Relaxed structures: Pnma NaMgF3(010) on P42/mbc SeO2(100)

3 cells of NaMgF3(010) on 2 of SeO2(100), with [001] along [001]; the film is strained by +1.0% and −4.0% in the plane and +1.1% along its normal. The learned potential PET-MAD placed the film on the substrate, for up to three pairs of terminations. DFT then relaxed up to 6 Å on each side of the interface, with the rest of the substrate held and the rest of the film rigid, and the same atoms of each slab alone.

The interface (90 F, 30 Mg, 30 Na, 80 O and 40 Se atoms), relaxed in r2SCAN+rVV10:
270
Lattice="5.0592 0 0 0 16.4874 0 0 0 53.76" pbc="T T F"
O 5.044 2.524 6.519
O 5.044 10.768 6.519
Se 5.049 2.302 8.092
Se 5.049 10.546 8.092
O 1.252 0.961 8.278
O 3.795 0.953 8.292
O 1.252 9.204 8.278
O 3.795 9.197 8.292
O 2.537 3.682 8.451
O 2.537 11.926 8.451
Se 2.529 5.262 8.809
Se 2.529 13.506 8.809
Se 2.516 1.068 9.515
Se 2.516 9.311 9.515
O 1.21 5.241 10.018
O 2.512 7.723 9.975
O 1.21 13.484 10.018
O 2.512 15.967 9.975
O 3.812 5.259 10.063
O 3.812 13.502 10.063
Se 5.05 6.588 10.199
Se 5.05 14.831 10.199
O 5.055 1.466 10.863
O 5.055 9.709 10.863
O 0.01 6.756 11.81
O 0.01 14.999 11.81
Se 5.058 1.723 12.467
O 1.27 3.013 12.527
O 3.791 3.016 12.53
Se 5.058 9.966 12.467
O 1.27 11.256 12.527
O 3.791 11.26 12.53
O 2.53 0.502 12.815
O 2.53 8.746 12.815
Se 2.53 7.13 13.1
Se 2.53 15.373 13.1
Se 2.53 3.008 13.818
Se 2.53 11.251 13.818
O 2.53 4.624 14.102
O 2.53 12.868 14.102
Se 0 5.824 14.405
O 1.265 7.114 14.389
O 3.794 7.114 14.389
Se 0 14.068 14.405
O 1.265 15.357 14.389
O 3.794 15.357 14.389
O 0 2.704 15.017
O 0 10.948 15.017
O 0 5.539 16.022
O 0 13.783 16.022
O 1.265 1.13 16.649
O 3.794 1.13 16.649
Se 0 2.42 16.634
O 1.265 9.374 16.649
O 3.794 9.374 16.649
Se 0 10.664 16.634
O 2.53 3.619 16.937
O 2.53 11.863 16.937
Se 2.53 5.236 17.221
Se 2.53 13.48 17.221
Se 2.53 1.114 17.939
Se 2.53 9.358 17.939
O 2.53 7.741 18.224
O 2.53 15.985 18.224
O 1.265 5.252 18.511
O 3.794 5.252 18.511
Se 0 6.542 18.527
O 1.265 13.495 18.511
O 3.794 13.495 18.511
Se 0 14.786 18.527
O 0 1.417 19.139
O 0 9.661 19.139
O 0 6.826 20.144
O 0 15.07 20.144
Se 0 1.702 20.755
O 1.265 2.992 20.771
O 3.794 2.992 20.771
Se 0 9.946 20.755
O 1.265 11.236 20.771
O 3.794 11.236 20.771
O 2.53 0.502 21.059
O 2.53 8.746 21.059
Se 2.53 7.13 21.343
Se 2.53 15.373 21.343
Se 2.53 3.008 22.061
Se 2.53 11.251 22.061
O 2.515 4.609 22.365
O 2.544 12.852 22.365
Se 0.007 5.814 22.631
O 1.26 7.118 22.616
O 3.795 7.101 22.631
Se 5.053 14.058 22.632
O 1.265 15.344 22.632
O 3.8 15.361 22.616
O 4.837 2.681 23.367
O 0.224 10.926 23.366
O 0.045 5.495 24.225
O 5.015 13.74 24.226
O 1.351 1.475 24.947
O 3.711 9.72 24.946
Se 5.047 2.658 24.981
Se 0.015 10.902 24.98
O 2.761 3.747 25.381
O 2.302 11.991 25.386
O 3.97 1.269 25.48
O 1.091 9.513 25.48
Se 2.735 5.37 25.629
Se 2.325 13.614 25.635
Se 2.427 1.276 26.412
Se 2.634 9.519 26.41
O 2.743 7.909 26.483
O 2.318 16.153 26.486
Se 0.197 6.787 26.62
Se 4.862 15.031 26.627
O 1.405 5.418 26.801
O 3.655 13.661 26.807
O 3.995 5.478 26.899
O 1.066 13.726 26.905
O 0.254 7.529 28.032
O 4.802 15.776 28.038
F 2.742 0.992 29.219
F 2.303 9.236 29.22
F 2.346 3.695 29.311
F 2.698 11.938 29.311
F 2.771 6.504 29.545
F 2.275 14.748 29.546
Mg 3.713 4.894 29.933
Mg 1.271 7.645 29.857
Mg 1.332 13.138 29.933
Mg 3.775 15.889 29.857
Mg 1.394 2.156 29.968
Mg 3.651 10.4 29.968
F 4.896 3.34 30.202
F 0.15 11.584 30.202
F 0.215 0.654 30.32
F 0.198 6.048 30.346
F 4.831 8.897 30.319
F 4.847 14.292 30.347
Na 3.897 7.325 31.733
Na 1.148 15.568 31.733
Na 3.997 1.861 31.805
F 1.839 2.378 31.834
Na 1.099 4.612 31.807
F 3.266 5.024 31.838
F 1.757 7.902 31.791
Na 1.047 10.105 31.805
F 3.206 10.621 31.834
Na 3.946 12.856 31.807
F 1.779 13.268 31.838
F 3.287 16.146 31.791
F 0.312 0.538 33.32
F 4.793 3.292 33.331
F 0.275 6.04 33.332
F 4.732 8.782 33.32
F 0.251 11.536 33.33
F 4.77 14.284 33.333
Mg 3.783 4.934 33.746
Mg 1.25 7.689 33.719
Mg 1.261 13.177 33.746
Mg 3.795 15.933 33.719
Mg 1.287 2.183 33.75
Mg 3.758 10.427 33.75
F 2.807 6.585 34.126
F 2.238 14.828 34.126
F 2.84 1.091 34.153
F 2.243 3.827 34.173
F 2.205 9.335 34.153
F 2.802 12.071 34.172
F 0.775 2.012 35.66
Na 3.684 2.529 35.66
F 4.27 4.763 35.66
Na 1.363 5.277 35.661
F 0.775 7.508 35.66
Na 3.684 8.025 35.66
F 4.27 10.258 35.66
Na 1.363 10.773 35.661
F 0.775 13.004 35.66
Na 3.684 13.521 35.66
F 4.27 15.754 35.66
Na 1.363 16.268 35.661
F 2.818 1.09 37.178
F 2.226 3.839 37.177
F 2.818 6.585 37.178
F 2.226 9.335 37.177
F 2.818 12.081 37.178
F 2.226 14.831 37.177
Mg 1.258 2.186 37.569
Mg 3.788 4.934 37.569
Mg 1.258 7.681 37.569
Mg 3.788 10.43 37.569
Mg 1.258 13.177 37.569
Mg 3.788 15.926 37.569
F 0.289 0.534 37.961
F 4.756 3.281 37.958
F 0.289 6.03 37.961
F 4.756 8.777 37.958
F 0.289 11.526 37.961
F 4.756 14.273 37.958
Na 3.888 1.845 39.478
F 1.739 2.361 39.478
Na 1.154 4.592 39.479
F 3.305 5.108 39.478
Na 3.888 7.341 39.478
F 1.739 7.856 39.478
Na 1.154 10.088 39.479
F 3.305 10.604 39.478
Na 3.888 12.837 39.478
F 1.739 13.352 39.478
Na 1.154 15.584 39.479
F 3.305 16.099 39.478
F 0.288 0.536 40.995
F 4.755 3.282 40.998
F 0.288 6.032 40.995
F 4.755 8.778 40.998
F 0.288 11.528 40.995
F 4.755 14.273 40.998
Mg 1.257 2.187 41.388
Mg 3.787 4.936 41.387
Mg 1.257 7.683 41.388
Mg 3.787 10.432 41.387
Mg 1.257 13.179 41.388
Mg 3.787 15.928 41.387
F 2.817 1.091 41.78
F 2.226 3.84 41.781
F 2.817 6.587 41.78
F 2.226 9.335 41.781
F 2.817 12.082 41.78
F 2.226 14.831 41.781
F 0.78 2.013 43.307
Na 3.673 2.541 43.296
F 4.262 4.765 43.307
Na 1.371 5.287 43.299
F 0.78 7.509 43.307
Na 3.673 8.036 43.296
F 4.262 10.261 43.307
Na 1.371 10.783 43.299
F 0.78 13.005 43.307
Na 3.673 13.532 43.296
F 4.262 15.756 43.307
Na 1.371 16.279 43.299
F 2.841 1.113 44.852
F 2.204 3.861 44.851
F 2.841 6.609 44.852
F 2.204 9.357 44.851
F 2.841 12.104 44.852
F 2.204 14.853 44.851
Mg 1.248 2.184 45.231
Mg 3.799 4.933 45.231
Mg 1.248 7.68 45.231
Mg 3.799 10.429 45.231
Mg 1.248 13.176 45.231
Mg 3.799 15.925 45.231
F 0.32 0.51 45.595
F 4.726 3.258 45.594
F 0.32 6.006 45.595
F 4.726 8.754 45.594
F 0.32 11.501 45.595
F 4.726 14.25 45.594
Na 3.775 1.815 47.017
Na 1.268 4.562 47.015
Na 3.775 7.311 47.017
Na 1.268 10.058 47.015
Na 3.775 12.807 47.017
Na 1.268 15.554 47.015
F 1.624 2.353 47.157
F 3.418 5.101 47.156
F 1.624 7.849 47.157
F 3.418 10.597 47.156
F 1.624 13.345 47.157
F 3.418 16.093 47.156

The strained slab of Pnma NaMgF3(010) alone (90 F, 30 Mg and 30 Na atoms), relaxed in r2SCAN+rVV10:
150
Lattice="5.0592 0 0 0 16.4874 0 0 0 32" pbc="T T F"
F 2.765 0.987 7.146
F 2.266 3.736 7.149
F 2.767 6.484 7.148
F 2.266 9.232 7.149
F 2.767 11.98 7.148
F 2.267 14.727 7.149
Mg 1.339 2.136 7.644
Mg 3.694 4.884 7.644
Mg 1.339 7.632 7.644
Mg 3.694 10.38 7.644
Mg 1.339 13.127 7.644
Mg 3.695 15.876 7.644
F 0.192 0.573 7.939
F 4.84 3.32 7.939
F 0.192 6.069 7.938
F 4.841 8.816 7.938
F 0.192 11.565 7.938
F 4.841 14.312 7.938
Na 3.936 1.835 9.467
F 1.767 2.33 9.541
Na 1.099 4.583 9.463
F 3.267 5.078 9.542
Na 3.935 7.331 9.465
F 1.767 7.826 9.542
Na 1.099 10.079 9.464
F 3.267 10.574 9.542
Na 3.935 12.828 9.464
F 1.767 13.322 9.541
Na 1.099 15.575 9.463
F 3.267 16.07 9.541
F 0.279 0.517 11.029
F 4.756 3.265 11.031
F 0.279 6.013 11.029
F 4.756 8.761 11.031
F 0.279 11.508 11.029
F 4.756 14.256 11.03
Mg 1.258 2.166 11.454
Mg 3.778 4.914 11.454
Mg 1.258 7.662 11.454
Mg 3.777 10.41 11.454
Mg 1.258 13.157 11.454
Mg 3.778 15.905 11.454
F 2.812 1.064 11.864
F 2.225 3.812 11.865
F 2.811 6.56 11.864
F 2.224 9.308 11.864
F 2.811 12.056 11.864
F 2.224 14.803 11.864
F 0.77 1.989 13.373
Na 3.679 2.506 13.372
F 4.265 4.74 13.372
Na 1.358 5.254 13.373
F 0.77 7.485 13.373
Na 3.679 8.002 13.372
F 4.265 10.236 13.372
Na 1.358 10.75 13.373
F 0.77 12.981 13.373
Na 3.679 13.498 13.372
F 4.265 15.731 13.372
Na 1.358 16.245 13.373
F 2.813 1.067 14.891
F 2.222 3.816 14.89
F 2.813 6.562 14.891
F 2.222 9.312 14.89
F 2.813 12.058 14.891
F 2.222 14.808 14.89
Mg 1.254 2.163 15.282
Mg 3.783 4.911 15.282
Mg 1.254 7.658 15.282
Mg 3.783 10.407 15.282
Mg 1.254 13.154 15.282
Mg 3.783 15.903 15.282
F 0.284 0.511 15.674
F 4.751 3.258 15.671
F 0.284 6.007 15.674
F 4.751 8.754 15.671
F 0.284 11.503 15.674
F 4.751 14.25 15.671
Na 3.884 1.822 17.19
F 1.735 2.338 17.191
Na 1.15 4.569 17.191
F 3.3 5.085 17.191
Na 3.884 7.318 17.19
F 1.735 7.834 17.191
Na 1.15 10.065 17.191
F 3.3 10.581 17.191
Na 3.884 12.814 17.19
F 1.735 13.329 17.191
Na 1.15 15.561 17.191
F 3.3 16.077 17.191
F 0.284 0.513 18.707
F 4.75 3.259 18.711
F 0.284 6.009 18.707
F 4.75 8.755 18.711
F 0.284 11.505 18.707
F 4.75 14.251 18.711
Mg 1.252 2.164 19.101
Mg 3.783 4.913 19.1
Mg 1.252 7.66 19.101
Mg 3.783 10.409 19.1
Mg 1.252 13.156 19.101
Mg 3.783 15.905 19.1
F 2.813 1.068 19.492
F 2.221 3.817 19.493
F 2.813 6.564 19.492
F 2.221 9.312 19.493
F 2.813 12.059 19.492
F 2.221 14.808 19.493
F 0.776 1.99 21.02
Na 3.669 2.518 21.008
F 4.257 4.742 21.019
Na 1.366 5.264 21.012
F 0.776 7.486 21.02
Na 3.669 8.014 21.008
F 4.257 10.238 21.019
Na 1.366 10.76 21.012
F 0.776 12.982 21.02
Na 3.669 13.509 21.008
F 4.257 15.733 21.019
Na 1.366 16.256 21.012
F 2.837 1.09 22.564
F 2.199 3.838 22.564
F 2.837 6.586 22.564
F 2.199 9.334 22.564
F 2.837 12.082 22.564
F 2.199 14.83 22.564
Mg 1.243 2.161 22.944
Mg 3.794 4.91 22.944
Mg 1.243 7.657 22.944
Mg 3.794 10.406 22.944
Mg 1.243 13.153 22.944
Mg 3.794 15.902 22.944
F 0.316 0.487 23.308
F 4.721 3.236 23.306
F 0.316 5.983 23.308
F 4.721 8.731 23.306
F 0.316 11.479 23.308
F 4.721 14.227 23.306
Na 3.771 1.792 24.73
Na 1.263 4.539 24.728
Na 3.771 7.288 24.73
Na 1.263 10.035 24.728
Na 3.771 12.784 24.73
Na 1.263 15.531 24.728
F 1.619 2.33 24.87
F 3.414 5.078 24.869
F 1.619 7.826 24.87
F 3.414 10.574 24.869
F 1.619 13.322 24.87
F 3.414 16.07 24.869

The interface (90 F, 30 Mg, 30 Na, 80 O and 40 Se atoms), relaxed in r2SCAN+rVV10:
270
Lattice="5.0592 0 0 0 16.4874 0 0 0 56" pbc="T T F"
O 5.044 2.524 7.367
O 5.044 10.768 7.367
Se 5.049 2.302 8.94
Se 5.049 10.546 8.94
O 1.252 0.961 9.126
O 3.795 0.953 9.141
O 1.252 9.204 9.126
O 3.795 9.197 9.141
O 2.537 3.682 9.299
O 2.537 11.926 9.299
Se 2.529 5.262 9.658
Se 2.529 13.506 9.658
Se 2.516 1.068 10.364
Se 2.516 9.311 10.364
O 2.512 7.723 10.824
O 2.512 15.967 10.824
O 1.21 5.241 10.866
O 3.812 5.259 10.912
O 1.21 13.484 10.866
O 3.812 13.502 10.912
Se 5.05 6.588 11.047
Se 5.05 14.831 11.047
O 5.055 1.466 11.711
O 5.055 9.709 11.711
O 0.01 6.756 12.658
O 0.01 14.999 12.658
Se 5.058 1.723 13.315
Se 5.058 9.966 13.315
O 1.27 3.013 13.375
O 3.791 3.016 13.378
O 1.27 11.256 13.375
O 3.791 11.26 13.378
O 2.53 0.502 13.663
O 2.53 8.746 13.663
Se 2.53 7.13 13.948
Se 2.53 15.373 13.948
Se 2.53 3.008 14.666
Se 2.53 11.251 14.666
O 2.53 4.624 14.95
O 2.53 12.868 14.95
O 1.265 7.114 15.238
O 3.794 7.114 15.238
O 1.265 15.357 15.238
O 3.794 15.357 15.238
Se 0 5.824 15.254
Se 0 14.068 15.254
O 0 2.704 15.865
O 0 10.948 15.865
O 0 5.539 16.87
O 0 13.783 16.87
O 1.265 1.13 17.498
O 3.794 1.13 17.498
Se 0 2.42 17.482
O 1.265 9.374 17.498
O 3.794 9.374 17.498
Se 0 10.664 17.482
O 2.53 3.619 17.785
O 2.53 11.863 17.785
Se 2.53 5.236 18.07
Se 2.53 13.48 18.07
Se 2.53 1.114 18.788
Se 2.53 9.358 18.788
O 2.53 7.741 19.072
O 2.53 15.985 19.072
O 1.265 5.252 19.36
O 3.794 5.252 19.36
Se 0 6.542 19.375
O 1.265 13.495 19.36
O 3.794 13.495 19.36
Se 0 14.786 19.375
O 0 1.417 19.987
O 0 9.661 19.987
O 0 6.826 20.992
O 0 15.07 20.992
Se 0 1.702 21.604
O 1.265 2.992 21.62
O 3.794 2.992 21.62
Se 0 9.946 21.604
O 1.265 11.236 21.62
O 3.794 11.236 21.62
O 2.53 0.502 21.907
O 2.53 8.746 21.907
Se 2.53 7.13 22.192
Se 2.53 15.373 22.192
Se 2.53 3.008 22.91
Se 2.53 11.251 22.91
O 2.536 4.609 23.206
O 2.523 12.853 23.205
Se 5.052 5.825 23.5
O 1.266 7.11 23.481
O 3.795 7.125 23.472
Se 0.005 14.069 23.501
O 1.263 15.367 23.471
O 3.793 15.355 23.481
O 0.172 2.6 24.241
O 4.88 10.85 24.239
O 5.027 5.521 25.096
O 0.027 13.768 25.099
O 3.738 1.333 25.895
Se 0.024 2.555 25.855
O 1.31 9.58 25.89
Se 5.025 10.801 25.854
O 2.345 3.671 26.086
O 2.695 11.917 26.084
O 1.127 1.163 26.323
O 3.921 9.409 26.317
Se 2.365 5.279 26.446
Se 2.678 13.524 26.448
Se 2.62 1.245 27.316
Se 2.428 9.487 27.312
O 3.675 5.224 27.646
O 2.313 7.896 27.589
O 2.736 16.143 27.601
O 1.124 5.27 27.706
Se 4.899 6.596 27.697
O 1.371 13.47 27.652
O 3.926 13.509 27.701
Se 0.145 14.84 27.705
O 4.811 6.99 29.237
O 0.223 15.226 29.248
F 1.733 0.613 30.78
F 3.47 3.225 30.762
F 3.272 8.853 30.779
F 1.531 11.465 30.763
Na 3.837 5.432 30.889
F 1.704 5.863 30.858
Na 1.212 8.061 30.917
Na 1.167 13.671 30.898
F 3.3 14.107 30.858
Na 3.791 16.303 30.914
Na 1.31 2.783 31.007
Na 3.692 11.025 31.008
F 4.705 1.352 32.331
F 4.724 6.883 32.335
F 0.296 9.595 32.333
F 0.277 15.128 32.336
F 0.301 4.12 32.423
F 4.7 12.363 32.424
Mg 1.243 0.312 32.684
Mg 3.791 3.03 32.718
Mg 1.249 5.785 32.742
Mg 3.758 8.555 32.685
Mg 1.21 11.273 32.719
Mg 3.752 14.029 32.742
F 2.19 1.984 33.113
F 2.825 4.69 33.143
F 2.197 7.462 33.104
F 2.811 10.227 33.113
F 2.176 12.934 33.141
F 2.803 15.706 33.104
F 0.771 0.134 34.637
Na 3.659 0.64 34.648
F 4.23 8.378 34.638
Na 1.341 8.883 34.647
F 4.251 2.854 34.655
Na 1.349 3.401 34.658
F 0.762 5.639 34.659
Na 3.659 6.153 34.652
F 0.749 11.097 34.655
Na 3.651 11.645 34.66
F 4.238 13.883 34.659
Na 1.341 14.397 34.65
F 2.203 1.955 36.18
F 2.795 4.702 36.181
F 2.203 7.451 36.18
F 2.795 10.198 36.181
F 2.203 12.947 36.18
F 2.795 15.694 36.181
Mg 1.235 0.302 36.572
Mg 3.765 3.05 36.572
Mg 1.235 5.798 36.572
Mg 3.765 8.546 36.572
Mg 1.235 11.294 36.572
Mg 3.765 14.042 36.572
F 4.733 1.397 36.961
F 0.266 4.147 36.964
F 4.733 6.893 36.961
F 0.266 9.642 36.964
F 4.733 12.389 36.961
F 0.266 15.138 36.964
F 1.717 0.477 38.481
Na 1.131 2.709 38.481
F 3.282 3.224 38.481
Na 3.865 5.458 38.48
F 1.717 5.973 38.481
Na 1.131 8.205 38.481
F 3.282 8.72 38.481
Na 3.865 10.953 38.48
F 1.717 11.469 38.481
Na 1.131 13.7 38.481
F 3.282 14.216 38.481
Na 3.865 16.449 38.48
F 4.732 1.398 40.001
F 0.265 4.148 39.998
F 4.732 6.894 40.001
F 0.265 9.644 39.998
F 4.732 12.39 40.001
F 0.265 15.14 39.998
Mg 1.234 0.304 40.391
Mg 3.764 3.053 40.39
Mg 1.234 5.8 40.391
Mg 3.764 8.548 40.39
Mg 1.234 11.295 40.391
Mg 3.764 14.044 40.39
F 2.203 1.956 40.783
F 2.794 4.703 40.782
F 2.203 7.452 40.783
F 2.794 10.199 40.782
F 2.203 12.948 40.783
F 2.794 15.695 40.782
F 0.752 0.128 42.3
Na 3.661 0.646 42.3
F 4.247 2.879 42.3
Na 1.34 3.393 42.301
F 0.752 5.624 42.3
Na 3.661 6.141 42.3
F 4.247 8.375 42.3
Na 1.34 8.889 42.301
F 0.752 11.12 42.3
Na 3.661 11.637 42.3
F 4.247 13.871 42.3
Na 1.34 14.385 42.301
F 2.205 1.952 43.813
F 2.795 4.699 43.812
F 2.205 7.448 43.813
F 2.795 10.195 43.812
F 2.205 12.944 43.813
F 2.795 15.691 43.812
Mg 1.239 0.304 44.215
Mg 3.762 3.053 44.215
Mg 1.239 5.8 44.215
Mg 3.762 8.549 44.215
Mg 1.239 11.295 44.215
Mg 3.762 14.044 44.215
F 4.738 1.404 44.637
F 0.261 4.153 44.641
F 4.738 6.899 44.637
F 0.261 9.649 44.641
F 4.738 12.395 44.637
F 0.261 15.145 44.641
F 1.745 0.466 46.128
F 3.253 3.213 46.129
F 1.745 5.962 46.128
F 3.253 8.709 46.129
F 1.745 11.458 46.128
F 3.253 14.205 46.129
Na 1.083 2.722 46.197
Na 3.916 5.47 46.195
Na 1.083 8.218 46.197
Na 3.916 10.966 46.195
Na 1.083 13.713 46.197
Na 3.916 16.462 46.195
F 4.826 1.46 47.747
F 0.171 4.21 47.743
F 4.826 6.956 47.747
F 0.171 9.705 47.743
F 4.826 12.451 47.747
F 0.171 15.201 47.743
Mg 1.324 0.275 48.019
Mg 3.676 3.024 48.021
Mg 1.324 5.771 48.019
Mg 3.676 8.519 48.021
Mg 1.324 11.267 48.019
Mg 3.676 14.015 48.021
F 2.26 1.865 48.535
F 2.737 4.609 48.542
F 2.26 7.361 48.535
F 2.737 10.104 48.542
F 2.26 12.857 48.535
F 2.737 15.6 48.542

The strained slab of Pnma NaMgF3(010) alone (90 F, 30 Mg and 30 Na atoms), relaxed in r2SCAN+rVV10:
150
Lattice="5.0592 0 0 0 16.4874 0 0 0 32" pbc="T T F"
F 1.602 0.475 7.131
F 3.382 3.224 7.131
F 1.603 5.973 7.131
F 3.383 8.722 7.131
F 1.6 11.469 7.131
F 3.384 14.215 7.131
Na 1.24 2.678 7.265
Na 3.744 5.427 7.265
Na 1.241 8.175 7.264
Na 3.742 10.926 7.263
Na 1.241 13.672 7.265
Na 3.743 16.419 7.264
F 4.691 1.365 8.696
F 0.294 4.112 8.696
F 4.691 6.861 8.696
F 0.296 9.607 8.698
F 4.69 12.355 8.698
F 0.295 15.103 8.698
Mg 1.219 0.296 9.049
Mg 3.766 3.044 9.048
Mg 1.219 5.792 9.048
Mg 3.766 8.541 9.048
Mg 1.219 11.288 9.049
Mg 3.766 14.036 9.049
F 2.175 1.972 9.437
F 2.81 4.72 9.437
F 2.176 7.467 9.437
F 2.811 10.216 9.436
F 2.174 12.964 9.436
F 2.811 15.712 9.436
F 0.754 0.129 10.978
Na 3.647 0.652 10.986
F 4.231 2.877 10.978
Na 1.338 3.4 10.983
F 0.753 5.625 10.978
Na 3.645 6.15 10.983
F 4.231 8.374 10.978
Na 1.338 8.895 10.982
F 0.754 11.121 10.979
Na 3.647 11.644 10.985
F 4.231 13.87 10.979
Na 1.338 14.391 10.982
F 2.196 1.955 12.508
F 2.787 4.702 12.509
F 2.196 7.451 12.508
F 2.787 10.197 12.509
F 2.196 12.947 12.508
F 2.787 15.693 12.509
Mg 1.228 0.302 12.9
Mg 3.757 3.05 12.9
Mg 1.228 5.798 12.9
Mg 3.757 8.546 12.9
Mg 1.228 11.293 12.9
Mg 3.757 14.042 12.9
F 4.725 1.397 13.289
F 0.259 4.146 13.292
F 4.725 6.893 13.289
F 0.259 9.642 13.292
F 4.725 12.389 13.289
F 0.259 15.138 13.292
F 1.709 0.477 14.809
Na 1.124 2.709 14.809
F 3.274 3.224 14.809
Na 3.858 5.457 14.808
F 1.709 5.973 14.809
Na 1.124 8.204 14.809
F 3.274 8.72 14.809
Na 3.858 10.953 14.808
F 1.709 11.469 14.809
Na 1.124 13.7 14.809
F 3.274 14.216 14.809
Na 3.858 16.449 14.808
F 4.724 1.398 16.329
F 0.258 4.148 16.325
F 4.724 6.894 16.329
F 0.258 9.644 16.325
F 4.724 12.39 16.329
F 0.258 15.14 16.325
Mg 1.226 0.303 16.719
Mg 3.757 3.052 16.718
Mg 1.226 5.799 16.719
Mg 3.757 8.548 16.718
Mg 1.226 11.295 16.719
Mg 3.757 14.044 16.718
F 2.195 1.956 17.111
F 2.787 4.703 17.11
F 2.195 7.452 17.111
F 2.787 10.199 17.11
F 2.195 12.947 17.111
F 2.787 15.694 17.11
F 0.744 0.128 18.628
Na 3.653 0.645 18.628
F 4.239 2.879 18.628
Na 1.332 3.393 18.629
F 0.744 5.624 18.628
Na 3.653 6.141 18.628
F 4.239 8.375 18.628
Na 1.332 8.889 18.629
F 0.744 11.12 18.628
Na 3.653 11.637 18.628
F 4.239 13.871 18.628
Na 1.332 14.385 18.629
F 2.198 1.952 20.141
F 2.787 4.699 20.14
F 2.198 7.448 20.141
F 2.787 10.195 20.14
F 2.198 12.944 20.141
F 2.787 15.691 20.14
Mg 1.232 0.304 20.543
Mg 3.755 3.053 20.543
Mg 1.232 5.799 20.543
Mg 3.755 8.548 20.543
Mg 1.232 11.295 20.543
Mg 3.755 14.044 20.543
F 4.73 1.403 20.965
F 0.253 4.153 20.969
F 4.73 6.899 20.965
F 0.253 9.649 20.969
F 4.73 12.395 20.965
F 0.253 15.144 20.969
F 1.737 0.466 22.456
Na 1.075 2.722 22.525
F 3.245 3.213 22.457
Na 3.908 5.47 22.523
F 1.737 5.962 22.456
Na 1.075 8.217 22.525
F 3.245 8.709 22.457
Na 3.908 10.966 22.523
F 1.737 11.457 22.456
Na 1.075 13.713 22.525
F 3.245 14.204 22.457
Na 3.908 16.462 22.523
F 4.819 1.459 24.075
F 0.163 4.209 24.071
F 4.819 6.955 24.075
F 0.163 9.705 24.071
F 4.819 12.451 24.075
F 0.163 15.201 24.071
Mg 1.316 0.275 24.347
Mg 3.669 3.023 24.349
Mg 1.316 5.771 24.347
Mg 3.669 8.519 24.349
Mg 1.316 11.267 24.347
Mg 3.669 14.015 24.349
F 2.252 1.865 24.863
F 2.729 4.608 24.869
F 2.252 7.361 24.863
F 2.729 10.104 24.869
F 2.252 12.857 24.863
F 2.729 15.6 24.869
